Relaxed surfaces of Fe8Al3 (R-3m)

Miller indices refer to the conventional cell with roughly a = 4.1 Å, c = 54.9 Å. A slab's termination, or an adsorbate's site, needn't be the most stable one. Unless it was free, the lattice is the bulk crystal's, which may come from another functional.

A (0 1 -1 14) slab (24 Al and 64 Fe atoms, net moment 165.9 μB), relaxed in r2SCAN+rVV10 with the first 32 atoms held:
88
Lattice="4.0822 0 0 0 24.6998 0 0 0 24.4298" pbc="T T F"
Fe 0 11.169 10.4
Fe 2.041 23.547 10.425
Al 0 0.875 10.661
Fe 2.041 13.23 10.666
Fe 2.041 2.904 10.899
Fe 0 15.254 10.899
Al 0 4.934 11.137
Fe 2.041 17.279 11.133
Fe 2.041 6.962 11.374
Fe 0 19.34 11.399
Al 0 8.989 11.61
Fe 2.041 21.351 11.621
Fe 2.041 11.028 11.856
Fe 0 23.383 11.861
Fe 2.041 0.711 12.098
Al 0 13.013 12.054
Fe 0 2.736 12.332
Al 2.041 15.134 12.375
Fe 2.041 4.764 12.569
Fe 0 17.119 12.573
Fe 0 6.796 12.809
Al 2.041 19.158 12.82
Fe 2.041 8.807 13.031
Fe 0 21.185 13.056
Fe 0 10.868 13.297
Al 2.041 23.213 13.292
Fe 0 0.543 13.53
Fe 2.041 12.893 13.53
Al 2.041 2.572 13.768
Fe 0 14.917 13.764
Fe 0 4.6 14.005
Fe 2.041 16.978 14.03
Fe 0 7.977 6.967
Al 2.041 19.96 7.087
Fe 2.041 9.57 7.264
Fe 0 11.613 7.487
Fe 0 21.809 7.486
Al 2.041 23.878 7.623
Fe 2.041 13.532 7.68
Fe 0 1.199 7.938
Fe 0 15.416 7.893
Al 2.041 3.261 8.078
Fe 2.041 17.673 8.159
Al 2.041 7.226 8.307
Fe 0 5.3 8.351
Fe 0 19.544 8.414
Fe 0 9.429 8.783
Fe 2.041 21.692 8.764
Al 2.041 11.376 9.018
Fe 0 23.715 8.983
Fe 2.041 1.06 9.211
Fe 0 13.381 9.237
Fe 0 3.092 9.44
Al 2.041 15.387 9.392
Fe 2.041 5.133 9.686
Al 0 17.439 9.702
Fe 0 7.147 9.87
Fe 2.041 19.46 9.96
Fe 2.041 9.123 10.135
Al 0 21.496 10.17
Al 2.041 6.651 14.26
Fe 0 19.024 14.294
Fe 0 8.687 14.47
Fe 2.041 21 14.559
Al 2.041 10.708 14.728
Fe 0 23.014 14.744
Fe 2.041 0.355 14.99
Al 0 12.76 15.038
Fe 0 2.387 15.219
Fe 2.041 14.766 15.193
Fe 2.041 4.432 15.447
Al 0 16.771 15.412
Fe 2.041 18.718 15.647
Fe 0 6.455 15.666
Fe 2.041 8.603 16.015
Al 0 20.921 16.123
Fe 2.041 22.847 16.079
Fe 0 10.474 16.27
Al 0 0.186 16.352
Fe 2.041 2.248 16.492
Fe 2.041 12.731 16.537
Al 0 4.269 16.807
Fe 0 14.615 16.75
Fe 2.041 6.338 16.944
Fe 2.041 16.534 16.943
Fe 0 18.577 17.165
Al 0 8.187 17.343
Fe 2.041 20.171 17.463

A (1 0 -1 10) slab (24 Al and 64 Fe atoms, net moment 162.1 μB), relaxed in r2SCAN+rVV10:
88
Lattice="4.0822 0 0 0 21.8349 0 0 0 25.774" pbc="T T F"
Fe 0 3.401 7.211
Fe 2.041 14.631 7.314
Al 0 11.141 7.514
Al 0 20.508 7.538
Fe 2.041 9.719 7.553
Fe 2.041 4.758 7.788
Al 2.041 17.395 7.849
Fe 2.041 0.189 7.882
Fe 0 16.016 7.923
Fe 0 6.025 8.058
Fe 2.041 12.125 8.429
Fe 0 1.28 8.626
Al 2.041 7.412 8.619
Al 0 13.668 8.708
Fe 2.041 2.622 8.796
Fe 0 18.381 8.809
Fe 0 8.917 8.968
Fe 2.041 19.836 9.201
Al 0 3.986 9.605
Fe 2.041 15.056 9.564
Fe 2.041 10.15 9.87
Fe 0 21.08 9.906
Fe 2.041 5.359 10.045
Fe 0 11.518 10.149
Fe 0 16.366 10.257
Al 2.041 0.635 10.393
Fe 0 6.713 10.492
Fe 2.041 17.701 10.481
Al 2.041 12.782 10.816
Fe 0 1.926 10.952
Fe 2.041 8.024 11.063
Al 0 18.975 11.214
Fe 0 14.166 11.318
Fe 2.041 3.268 11.417
Al 0 9.395 11.564
Fe 2.041 20.345 11.732
Fe 0 4.627 11.966
Al 2.041 15.649 11.972
Fe 2.041 10.719 12.206
Fe 0 21.69 12.302
Al 2.041 5.957 12.436
Fe 0 16.904 12.632
Fe 0 12.076 12.69
Fe 2.041 1.188 12.844
Fe 0 7.291 12.93
Fe 2.041 13.41 13.142
Fe 2.041 18.238 13.084
Al 0 2.522 13.338
Fe 2.041 8.624 13.472
Fe 0 19.594 13.568
Fe 2.041 3.851 13.808
Al 0 14.665 13.802
Fe 0 9.969 14.042
Al 2.041 20.919 14.21
Fe 0 5.211 14.357
Fe 2.041 16.148 14.456
Al 2.041 11.338 14.56
Fe 0 0.455 14.711
Fe 2.041 6.553 14.822
Al 0 17.532 14.958
Fe 2.041 1.766 15.282
Fe 0 12.613 15.293
Al 0 7.844 15.381
Fe 2.041 13.947 15.517
Fe 2.041 18.796 15.625
Fe 0 3.119 15.729
Fe 2.041 9.234 15.868
Fe 0 20.164 15.904
Al 2.041 4.492 16.169
Fe 0 15.257 16.21
Fe 0 10.477 16.573
Fe 2.041 21.397 16.806
Fe 0 5.856 16.978
Fe 2.041 11.933 16.965
Fe 2.041 7.199 17.148
Al 2.041 16.646 17.066
Al 0 1.066 17.155
Fe 0 18.189 17.345
Fe 2.041 2.454 17.716
Fe 0 8.289 17.892
Al 0 12.919 17.925
Fe 2.041 14.298 17.851
Fe 0 3.721 17.986
Al 2.041 9.806 18.236
Fe 0 20.595 18.221
Al 2.041 19.172 18.26
Fe 0 15.682 18.46
Fe 2.041 5.078 18.563

A (01-18) slab (24 Al and 64 Fe atoms, net moment 162.8 μB), relaxed in r2SCAN+rVV10:
88
Lattice="4.0822 0 0 0 20.6584 0 0 0 26.4927" pbc="T T F"
Al 0 15.645 7.004
Fe 0 4.712 7.184
Fe 2.041 13.789 7.383
Fe 2.041 3.058 7.545
Al 0 11.628 7.549
Fe 0 1.055 7.785
Fe 2.041 9.585 7.918
Al 0 7.396 8.146
Fe 2.041 19.865 8.075
Fe 0 17.967 8.159
Fe 2.041 16.176 8.306
Fe 2.041 5.343 8.561
Fe 0 13.863 8.629
Fe 2.041 11.839 8.868
Al 0 3.217 9.08
Fe 0 9.734 9.159
Fe 2.041 1.337 9.356
Fe 2.041 7.744 9.514
Al 0 20.009 9.636
Fe 2.041 18.085 9.834
Fe 0 5.635 9.9
Al 0 16.112 9.898
Al 2.041 14.086 10
Fe 0 12.029 10.34
Fe 2.041 3.638 10.374
Al 2.041 10.052 10.598
Fe 0 1.531 10.803
Fe 0 7.977 10.94
Fe 2.041 20.206 11.067
Al 2.041 5.978 11.293
Fe 0 18.156 11.287
Fe 2.041 16.164 11.439
Fe 0 14.223 11.588
Fe 0 3.88 11.703
Fe 2.041 12.32 11.78
Fe 0 10.217 12.031
Al 2.041 1.831 12.111
Fe 2.041 8.258 12.335
Fe 0 20.349 12.442
Fe 0 6.184 12.691
Al 2.041 18.335 12.723
Fe 2.041 4.141 13.047
Fe 0 16.339 12.99
Al 2.041 14.453 13.206
Al 0 12.344 13.287
Fe 0 1.997 13.446
Fe 2.041 10.458 13.503
Al 0 8.462 13.769
Fe 2.041 20.612 13.802
Fe 2.041 6.448 14.051
Fe 0 18.539 14.157
Al 0 4.307 14.381
Fe 2.041 16.58 14.462
Fe 0 14.477 14.713
Fe 2.041 2.258 14.79
Fe 2.041 12.574 14.905
Fe 0 10.633 15.053
Al 0 0.16 15.2
Fe 2.041 8.641 15.206
Fe 0 6.591 15.426
Fe 2.041 18.82 15.553
Fe 2.041 4.607 15.689
Al 0 16.745 15.894
Fe 0 2.501 16.119
Fe 2.041 14.768 16.153
Al 0 12.711 16.492
Fe 2.041 0.503 16.592
Al 2.041 10.684 16.595
Fe 0 8.711 16.659
Al 2.041 6.788 16.857
Fe 0 19.052 16.979
Fe 0 4.801 17.137
Fe 2.041 17.063 17.334
Al 2.041 2.922 17.412
Fe 0 14.958 17.624
Fe 0 0.795 17.932
Fe 2.041 12.934 17.864
Fe 0 10.621 18.187
Fe 2.041 8.83 18.333
Al 2.041 19.401 18.347
Fe 0 6.931 18.418
Fe 0 17.212 18.574
Fe 2.041 5.083 18.708
Fe 0 3.08 18.948
Al 2.041 15.168 18.944
Fe 0 13.008 19.109
Fe 2.041 1.426 19.308
Al 2.041 11.152 19.489

A (10-14) slab (18 Al and 48 Fe atoms, net moment 121.9 μB), relaxed in r2SCAN+rVV10:
66
Lattice="4.0822 0 0 0 18.9766 0 0 0 24.7291" pbc="T T F"
Fe 0 15.098 7.428
Al 2.041 9.034 7.509
Fe 0 3.185 7.786
Al 0 12.616 7.779
Al 2.041 16.527 7.751
Fe 2.041 6.498 8.055
Fe 0 10.175 8.323
Fe 0 0.638 8.412
Fe 2.041 13.953 8.56
Fe 2.041 4.152 8.813
Fe 0 7.807 8.952
Fe 0 17.029 9.02
Fe 2.041 1.825 9.151
Fe 2.041 11.296 9.226
Fe 0 5.346 9.278
Al 2.041 18.404 9.739
Fe 0 14.719 9.769
Fe 2.041 8.823 9.93
Al 0 2.887 10.209
Fe 0 12.324 10.245
Fe 2.041 15.939 10.415
Al 2.041 6.344 10.542
Fe 0 0.397 10.753
Al 0 9.922 10.882
Al 2.041 13.49 11.092
Fe 2.041 3.948 11.185
Fe 0 7.509 11.377
Al 0 16.916 11.518
Fe 2.041 1.526 11.725
Fe 2.041 11.061 11.725
Fe 0 5.094 12.022
Fe 0 14.524 12.138
Fe 2.041 8.61 12.365
Fe 2.041 18.098 12.365
Fe 0 2.696 12.591
Fe 0 12.126 12.707
Fe 2.041 6.16 13.004
Fe 2.041 15.694 13.005
Al 0 0.305 13.211
Fe 0 9.711 13.352
Fe 2.041 13.273 13.544
Al 2.041 3.73 13.638
Al 0 7.298 13.847
Fe 0 16.823 13.976
Al 2.041 10.876 14.187
Fe 2.041 1.281 14.314
Fe 0 4.896 14.484
Al 0 14.333 14.52
Fe 2.041 8.397 14.799
Fe 0 2.501 14.96
Al 2.041 17.793 14.991
Fe 2.041 5.924 15.503
Fe 0 11.874 15.451
Fe 2.041 15.395 15.578
Fe 0 0.192 15.709
Fe 0 9.414 15.777
Fe 2.041 13.068 15.916
Fe 2.041 3.267 16.169
Fe 0 16.582 16.317
Fe 0 7.045 16.406
Fe 2.041 10.723 16.674
Fe 0 14.035 16.943
Al 2.041 0.694 16.978
Al 0 4.605 16.95
Al 2.041 8.187 17.22
Fe 0 2.122 17.301

A (1 0 -1 13) slab (24 Al and 64 Fe atoms, net moment 162.6 μB), relaxed in r2SCAN+rVV10 with the first 34 atoms held:
88
Lattice="4.0822 0 0 -2.0411 23.9288 0 0 0 24.8772" pbc="T T F"
Fe 2.041 14.49 10.405
Al 2.041 6.989 10.52
Fe 0 23.406 10.644
Al 0 15.887 10.774
Fe 0 8.383 10.893
Al 0 0.82 11.059
Fe 2.041 17.279 11.148
Fe 2.041 9.779 11.263
Fe 2.041 2.263 11.39
Fe 0 18.677 11.517
Fe 0 11.176 11.633
Al 0 3.707 11.722
Fe 2.041 20.073 11.888
Al 2.041 12.568 12.006
Fe 2.041 5.049 12.137
Al 0 21.466 12.261
Fe 0 13.966 12.376
Fe 0 6.452 12.502
Fe 2.041 22.846 12.645
Fe 2.041 15.359 12.748
Fe 2.041 7.873 12.851
Fe 2.041 0.338 12.995
Fe 0 16.753 13.121
Al 0 9.253 13.236
Fe 0 1.741 13.36
Al 2.041 18.151 13.49
Fe 2.041 10.646 13.608
Al 2.041 3.083 13.775
Fe 0 19.543 13.864
Fe 0 12.042 13.979
Fe 0 4.527 14.106
Fe 2.041 20.94 14.233
Fe 2.041 13.44 14.348
Al 2.041 5.97 14.437
Fe 0 2.031 7.298
Fe 2.041 18.3 7.321
Fe 2.041 3.445 7.513
Fe 2.041 10.942 7.507
Al 0 4.798 7.758
Fe 0 12.329 7.792
Fe 0 19.766 7.764
Al 2.041 13.714 8.001
Fe 2.041 21.061 7.953
Fe 2.041 6.2 8.139
Al 0 22.477 8.21
Fe 0 15.121 8.352
Fe 0 7.466 8.683
Fe 2.041 23.803 8.72
Al 2.041 1.382 8.901
Fe 2.041 8.827 8.876
Fe 2.041 16.362 8.919
Fe 0 17.717 8.955
Al 0 10.251 9.19
Fe 0 2.814 9.445
Al 2.041 19.174 9.618
Fe 2.041 11.734 9.665
Fe 2.041 4.232 9.813
Fe 0 20.609 9.952
Fe 0 13.158 10.057
Fe 0 5.611 10.159
Fe 2.041 21.979 10.323
Fe 0 22.348 14.568
Al 0 14.83 14.679
Fe 0 7.297 14.937
Al 2.041 23.74 14.936
Fe 2.041 16.231 15.049
Fe 2.041 8.697 15.079
Fe 2.041 1.209 15.309
Fe 0 17.573 15.406
Fe 0 2.603 15.737
Fe 0 10.041 15.782
Fe 2.041 4.127 16.019
Al 2.041 11.543 15.976
Fe 2.041 19.017 16.023
Al 0 20.495 16.198
Fe 0 12.975 16.384
Fe 2.041 14.358 16.522
Fe 2.041 21.887 16.635
Fe 2.041 6.792 16.726
Al 0 5.232 16.768
Fe 0 23.268 16.754
Fe 0 15.612 17.06
Fe 0 0.589 17.346
Fe 2.041 9.364 17.317
Al 2.041 2.159 17.543
Al 0 7.967 17.459
Al 2.041 16.937 17.499
Fe 0 18.398 17.592

A (01-12) slab (18 Al and 48 Fe atoms, net moment 122.5 μB), relaxed in r2SCAN+rVV10 with the first 26 atoms held:
66
Lattice="4.0822 0 0 0 18.5323 0 0 0 24.3496" pbc="T T F"
Al 0 0.29 10.266
Fe 2.041 9.492 10.258
Fe 0 2.747 10.581
Fe 2.041 11.976 10.577
Fe 0 5.207 10.897
Fe 2.041 14.436 10.892
Fe 0 7.692 11.215
Al 2.041 16.894 11.207
Fe 2.041 0.9 11.533
Al 0 10.173 11.533
Al 2.041 3.404 11.854
Fe 0 12.654 11.852
Fe 2.041 5.888 12.172
Fe 0 15.147 12.171
Fe 2.041 8.367 12.49
Fe 0 17.633 12.49
Fe 0 1.587 12.809
Fe 2.041 10.846 12.808
Fe 0 4.079 13.128
Al 2.041 13.329 13.126
Al 0 6.561 13.447
Fe 2.041 15.834 13.447
Fe 0 9.042 13.765
Al 2.041 18.373 13.773
Fe 2.041 2.298 14.088
Fe 0 11.527 14.083
Fe 2.041 2.686 7.186
Fe 0 12.316 7.274
Fe 0 14.703 7.332
Fe 2.041 5.503 7.538
Fe 2.041 7.925 7.678
Al 0 17.244 7.687
Fe 0 1.266 7.98
Al 2.041 10.611 8.03
Al 0 3.842 8.227
Fe 2.041 13.162 8.259
Fe 0 6.393 8.578
Fe 2.041 15.608 8.707
Fe 2.041 18.227 8.788
Fe 0 8.811 9.021
Fe 0 11.264 9.33
Fe 2.041 2.041 9.419
Fe 2.041 4.491 9.612
Al 0 13.739 9.65
Fe 0 16.263 9.949
Al 2.041 6.969 9.978
Fe 2.041 4.806 14.341
Fe 0 14.009 14.403
Fe 2.041 7.259 14.69
Al 0 16.519 14.665
Al 2.041 9.719 14.935
Fe 0 0.501 14.987
Al 0 2.925 15.463
Fe 2.041 12.108 15.485
Fe 2.041 14.638 15.617
Fe 0 5.438 15.805
Fe 0 8.008 15.975
Fe 2.041 17.057 16.13
Fe 2.041 1.112 16.162
Fe 0 10.481 16.337
Fe 2.041 3.984 16.539
Al 0 12.992 16.653
Fe 0 15.525 16.868
Al 2.041 6.485 16.979
Fe 2.041 9.096 17.236
Al 0 18.061 17.177

A (0 1 -1 17) slab (30 Al and 80 Fe atoms, net moment 204.1 μB), relaxed in r2SCAN+rVV10 with the first 40 atoms held:
110
Lattice="4.0822 0 0 2.0411 27.1888 0 0 0 25.9417" pbc="T T F"
Fe 4.082 22.506 10.821
Fe 4.082 16.214 10.936
Fe 4.082 9.911 11.039
Al 4.082 3.62 11.155
Al 2.041 18.171 11.326
Fe 2.041 24.532 11.286
Fe 2.041 11.91 11.475
Fe 2.041 5.617 11.588
Fe 4.082 26.512 11.701
Fe 4.082 13.891 11.89
Al 4.082 20.252 11.85
Al 4.082 7.614 12.021
Fe 4.082 1.322 12.137
Fe 2.041 22.208 12.24
Fe 2.041 15.917 12.355
Fe 2.041 9.609 12.453
Fe 2.041 3.318 12.568
Al 4.082 24.213 12.682
Fe 4.082 17.909 12.783
Al 4.082 11.604 12.884
Fe 4.082 5.311 12.998
Fe 2.041 26.208 13.113
Fe 2.041 19.901 13.211
Fe 2.041 13.609 13.326
Fe 2.041 7.306 13.429
Al 2.041 1.015 13.545
Al 4.082 15.566 13.716
Fe 4.082 21.927 13.676
Fe 4.082 9.305 13.865
Fe 4.082 3.012 13.978
Fe 2.041 23.907 14.091
Al 2.041 17.647 14.24
Fe 2.041 11.286 14.28
Al 2.041 5.009 14.411
Fe 4.082 25.906 14.527
Fe 4.082 19.603 14.63
Fe 4.082 13.312 14.745
Fe 4.082 7.004 14.843
Fe 4.082 0.713 14.959
Al 2.041 21.608 15.072
Fe 4.082 19.442 7.077
Al 4.082 25.561 7.086
Fe 4.082 7.022 7.318
Al 4.082 12.924 7.298
Fe 2.041 21.083 7.519
Fe 4.082 0.195 7.643
Fe 2.041 8.602 7.758
Fe 2.041 14.752 7.821
Fe 4.082 23.164 7.922
Al 2.041 2.256 7.977
Fe 4.082 10.498 8.116
Al 4.082 16.892 8.094
Fe 4.082 4.248 8.434
Fe 2.041 25.046 8.352
Al 2.041 6.171 8.582
Fe 2.041 12.418 8.551
Fe 2.041 18.829 8.565
Fe 4.082 27.149 8.902
Al 4.082 20.841 9.01
Fe 4.082 14.569 9.078
Fe 4.082 1.945 9.311
Fe 4.082 8.287 9.267
Fe 2.041 16.48 9.493
Al 2.041 22.839 9.453
Fe 2.041 3.962 9.748
Al 2.041 10.211 9.675
Fe 4.082 24.794 9.871
Fe 4.082 18.535 9.966
Fe 4.082 5.936 10.128
Fe 4.082 12.19 10.061
Al 2.041 26.805 10.278
Fe 2.041 20.515 10.412
Al 2.041 14.17 10.471
Fe 2.041 7.879 10.585
Fe 2.041 1.634 10.744
Fe 2.041 15.257 15.084
Al 2.041 9.022 15.301
Fe 2.041 2.727 15.364
Fe 4.082 23.615 15.487
Fe 4.082 17.327 15.61
Fe 4.082 11.012 15.699
Fe 4.082 4.688 15.837
Al 2.041 25.606 15.959
Al 2.041 13.008 16.142
Fe 2.041 19.316 16.116
Fe 2.041 0.458 16.327
Fe 2.041 6.689 16.271
Fe 4.082 21.289 16.49
Al 4.082 15.002 16.578
Al 4.082 2.339 16.707
Fe 4.082 8.625 16.698
Fe 2.041 16.913 16.897
Fe 2.041 23.286 16.906
Fe 2.041 4.329 17.233
Fe 2.041 10.784 17.226
Fe 4.082 25.462 17.449
Al 4.082 19.062 17.647
Al 4.082 6.304 17.696
Fe 4.082 12.628 17.651
Fe 2.041 21.011 17.801
Fe 4.082 0.116 17.881
Fe 2.041 8.427 17.951
Fe 2.041 14.811 18.121
Al 4.082 23.057 18.244
Fe 2.041 2.038 18.262
Fe 4.082 16.623 18.449
Al 4.082 10.234 18.494
Fe 2.041 24.895 18.615
Fe 4.082 3.687 18.676
Fe 2.041 18.147 18.872

A (10-11) slab (18 Al and 48 Fe atoms, net moment 121.4 μB), relaxed in r2SCAN+rVV10 with the first 26 atoms held:
66
Lattice="4.0822 0 0 -2.0411 18.4196 0 0 0 24.564" pbc="T T F"
Fe 0 16.836 10.276
Al 0 14.316 10.438
Fe 0 11.817 10.598
Fe 0 9.323 10.758
Fe 0 6.829 10.918
Al 0 4.33 11.078
Fe 0 1.81 11.24
Al 2.041 17.676 11.403
Fe 2.041 15.203 11.562
Fe 2.041 12.728 11.721
Fe 2.041 10.228 11.881
Al 2.041 7.732 12.041
Fe 2.041 5.235 12.201
Fe 2.041 2.727 12.362
Fe 2.041 0.226 12.522
Fe 0 16.145 12.682
Fe 0 13.637 12.843
Al 0 11.14 13.003
Fe 0 8.644 13.163
Fe 0 6.144 13.323
Fe 0 3.669 13.482
Al 0 1.196 13.641
Fe 2.041 17.062 13.804
Al 2.041 14.542 13.966
Fe 2.041 12.043 14.126
Fe 2.041 9.549 14.286
Fe 2.041 11.696 7.192
Fe 2.041 9.186 7.393
Al 2.041 3.939 7.591
Fe 2.041 6.438 7.588
Fe 2.041 1.389 7.841
Al 0.001 17.3 7.87
Fe 0 14.803 7.989
Fe 0 10.092 8.309
Al 0 7.621 8.434
Fe 0 12.428 8.352
Fe 0 5.097 8.578
Fe 0 0.113 8.87
Fe 0 2.571 8.881
Fe 2.041 13.493 9.059
Fe 2.041 15.969 9.165
Al 2.041 10.925 9.546
Fe 2.041 8.405 9.61
Fe 2.041 5.88 9.873
Fe 2.042 3.401 9.976
Al 2.041 0.918 10.206
Al 2.041 4.655 14.527
Fe 2.041 7.106 14.466
Fe 2.041 2.124 14.776
Al 0 17.993 14.855
Fe 0 15.491 15.069
Fe 0 12.977 15.306
Fe 0 10.428 15.513
Al -0.001 7.906 15.663
Fe 0 2.918 15.844
Fe 0 5.391 15.835
Fe 2.041 16.348 16.138
Fe 0 0.354 16.203
Fe 2.041 13.971 16.388
Fe 2.041 9.097 16.574
Al 2.041 11.567 16.579
Fe 2.041 6.456 16.7
Fe 2.041 4.004 16.868
Al 2.041 1.547 17.204
Fe 0 17.453 17.21
Al 0 14.843 17.423

A (01-12) slab (18 Al and 48 Fe atoms, net moment 121.8 μB), relaxed in r2SCAN+rVV10:
66
Lattice="4.0822 0 0 0 18.5323 0 0 0 24.3492" pbc="T T F"
Fe 2.041 5.641 7.199
Fe 2.041 8.022 7.32
Fe 0 14.468 7.291
Al 0 17.117 7.503
Fe 0 1.165 7.746
Al 2.041 10.575 7.745
Al 0 3.909 7.927
Fe 2.041 13.087 8.135
Fe 0 6.457 8.216
Fe 2.041 15.565 8.515
Fe 2.041 18.244 8.538
Fe 0 8.879 8.709
Fe 2.041 2.12 8.944
Fe 0 11.421 8.875
Fe 2.041 4.578 9.241
Al 2.041 7.03 9.628
Al 0 13.752 9.59
Fe 0 16.217 9.767
Al 0 0.22 9.987
Fe 2.041 9.517 9.956
Fe 0 2.74 10.116
Fe 2.041 11.988 10.352
Fe 0 5.239 10.499
Fe 2.041 14.457 10.738
Fe 0 7.693 10.906
Al 2.041 16.933 10.901
Fe 2.041 0.925 11.175
Al 0 10.19 11.182
Al 2.041 3.421 11.412
Fe 0 12.603 11.71
Fe 2.041 5.897 11.824
Fe 0 15.119 11.981
Fe 2.041 8.367 12.175
Fe 0 17.633 12.175
Fe 0 1.615 12.369
Fe 2.041 10.837 12.526
Fe 0 4.131 12.639
Al 2.041 13.313 12.938
Al 0 6.544 13.168
Fe 2.041 15.809 13.174
Fe 0 9.041 13.443
Al 2.041 18.333 13.448
Fe 2.041 2.277 13.611
Fe 0 11.495 13.85
Fe 2.041 4.746 13.998
Fe 0 13.994 14.233
Fe 2.041 7.217 14.394
Al 0 16.514 14.362
Fe 0 0.517 14.583
Al 2.041 9.704 14.721
Al 0 2.982 14.759
Fe 2.041 12.156 15.108
Fe 2.041 14.614 15.405
Fe 0 5.312 15.474
Fe 0 7.855 15.64
Fe 2.041 1.169 15.835
Fe 2.041 17.022 15.811
Fe 0 10.277 16.133
Fe 2.041 3.647 16.215
Al 0 12.825 16.422
Al 2.041 6.159 16.604
Fe 0 15.569 16.603
Al 0 18.149 16.846
Fe 2.041 8.712 17.03
Fe 0 2.266 17.058
Fe 2.041 11.093 17.15

A (01-15) slab (24 Al and 64 Fe atoms, net moment 162.9 μB), relaxed in r2SCAN+rVV10 with the first 32 atoms held:
88
Lattice="4.0822 0 0 2.0411 19.3031 0 0 0 27.4701" pbc="T T F"
Fe 4.082 10.413 11.351
Fe 2.041 14.758 11.506
Fe 4.082 19.088 11.656
Fe 4.082 4.136 11.814
Fe 2.041 8.465 11.964
Al 4.082 12.797 12.115
Fe 2.041 17.145 12.271
Al 2.041 2.189 12.427
Fe 4.082 6.521 12.578
Fe 2.041 10.85 12.728
Fe 4.082 15.202 12.886
Fe 4.082 0.228 13.036
Fe 2.041 4.574 13.191
Al 4.082 8.903 13.342
Fe 2.041 13.212 13.485
Al 4.082 17.639 13.667
Fe 4.082 2.622 13.803
Fe 2.041 6.954 13.954
Fe 4.082 11.286 14.105
Al 2.041 15.572 14.242
Fe 2.041 0.695 14.423
Al 4.082 5.004 14.567
Fe 2.041 9.334 14.717
Fe 4.082 13.679 14.873
Fe 2.041 18.009 15.023
Fe 2.041 3.057 15.18
Fe 4.082 7.386 15.33
Al 2.041 11.718 15.481
Fe 4.082 16.066 15.638
Al 4.082 1.11 15.794
Fe 2.041 5.442 15.945
Fe 4.082 9.771 16.095
Fe 4.083 4.363 7.133
Fe 2.042 8.961 7.34
Fe 4.083 12.885 7.358
Al 2.041 17.609 7.527
Fe 2.041 2.758 7.693
Al 4.083 7.109 7.813
Fe 2.042 11.408 7.927
Fe 4.082 0.852 8.147
Fe 4.083 15.861 8.239
Fe 2.041 5.139 8.471
Fe 4.083 9.619 8.462
Al 2.041 13.887 8.55
Fe 4.082 18.406 8.704
Al 4.082 3.156 9.207
Fe 2.042 7.561 9.197
Fe 4.083 11.891 9.456
Fe 2.042 16.219 9.505
Fe 2.041 1.338 9.732
Fe 4.083 5.625 9.799
Al 2.041 9.944 9.974
Fe 4.082 14.288 10.057
Al 2.041 18.699 10.242
Fe 2.041 3.715 10.468
Fe 4.083 8.027 10.578
Fe 2.041 12.375 10.72
Al 4.083 16.693 10.808
Fe 4.083 1.708 11.126
Al 2.041 6.091 11.191
Fe 2.041 14.146 16.198
Fe 4.082 18.48 16.392
Fe 4.082 3.485 16.541
Al 2.041 7.785 16.742
Fe 4.082 12.122 16.868
Al 2.041 16.515 17.09
Fe 2.041 1.561 17.19
Fe 4.082 5.857 17.32
Fe 2.041 10.205 17.514
Al 4.082 14.534 17.597
Al 2.041 3.975 17.834
Fe 2.041 18.919 17.805
Fe 4.081 8.288 18.064
Fe 2.041 12.628 18.106
Fe 4.082 17.033 18.413
Fe 4.082 2.039 18.542
Fe 2.041 6.221 18.835
Al 4.082 10.6 19.019
Al 2.041 0.123 19.196
Fe 2.04 14.818 19.19
Fe 4.082 4.395 19.368
Fe 2.04 8.666 19.351
Fe 4.081 13.1 19.644
Fe 2.041 17.316 19.631
Fe 2.041 2.794 19.925
Al 4.081 6.882 20.022
Fe 2.04 11.593 20.188
Al 4.082 15.595 20.367

A (10-17) slab (24 Al and 64 Fe atoms, net moment 161.8 μB), relaxed in r2SCAN+rVV10 with the first 32 atoms held:
88
Lattice="4.0822 0 0 -2.0411 20.1479 0 0 0 26.8986" pbc="T T F"
Al 0 15.952 11.2
Fe 0 4.175 11.319
Al 2.041 12.467 11.472
Fe 2.041 0.666 11.602
Al 0 8.943 11.762
Fe 2.041 17.253 11.908
Al 2.041 5.415 12.054
Fe 0 13.692 12.215
Al 0 1.891 12.344
Fe 2.041 10.183 12.498
Al 0 18.554 12.616
Fe 0 6.661 12.786
Fe 2.041 14.966 12.934
Fe 2.041 3.132 13.078
Fe 0 11.429 13.23
Fe 2.041 19.735 13.378
Fe 2.041 7.903 13.521
Fe 0 16.219 13.664
Fe 0 4.376 13.812
Fe 2.041 12.674 13.963
Fe 2.041 0.839 14.107
Fe 0 9.144 14.255
Al 2.041 17.4 14.426
Fe 2.041 5.623 14.544
Al 0 13.915 14.698
Fe 0 2.114 14.827
Al 2.041 10.391 14.988
Fe 0 18.701 15.134
Al 0 6.862 15.279
Fe 2.041 15.139 15.44
Al 2.041 3.338 15.569
Fe 0 11.63 15.723
Fe 2.041 4.982 7.308
Fe 0 13.509 7.494
Fe 0 1.522 7.565
Al 2.041 14.941 7.594
Fe 0 6.321 7.841
Fe 2.041 9.792 7.756
Fe 0 17.965 7.852
Fe 2.041 2.706 8.287
Al 0 11.125 8.263
Fe 2.041 19.317 8.43
Al 2.041 7.442 8.581
Al 0 3.982 8.723
Fe 2.041 12.473 8.768
Fe 0 15.612 8.757
Al 2.041 0.372 9.03
Fe 0 8.788 9.103
Al 2.041 17.064 9.301
Fe 2.041 5.185 9.596
Fe 0 1.681 9.869
Fe 0 13.445 9.868
Fe 2.041 10.021 10.069
Fe 0 18.249 10.158
Fe 0 6.482 10.308
Fe 2.041 14.742 10.319
Fe 2.041 2.932 10.66
Fe 0 11.209 10.785
Fe 2.041 19.531 10.909
Fe 2.041 7.725 11.045
Al 2.041 20.027 15.819
Fe 2.041 8.079 15.989
Fe 0 16.431 16.119
Fe 0 4.601 16.246
Fe 2.041 12.879 16.438
Fe 2.041 1.076 16.715
Fe 0 9.318 16.671
Fe 2.041 17.712 16.878
Fe 2.041 5.79 16.979
Fe 0 2.364 17.171
Fe 0 14.189 17.161
Fe 2.041 10.601 17.636
Al 0 18.921 17.729
Fe 0 7.018 17.947
Al 2.041 15.414 18.034
Al 0 11.941 18.177
Fe 0 0.205 18.278
Fe 2.041 3.332 18.27
Al 2.041 8.289 18.49
Fe 0 16.659 18.552
Al 0 4.668 18.754
Fe 2.041 13.059 18.895
Fe 0 9.612 18.985
Fe 2.041 17.986 19.174
Fe 2.041 5.943 19.306
Al 2.041 0.876 19.442
Fe 0 14.359 19.457
Fe 0 2.3 19.553
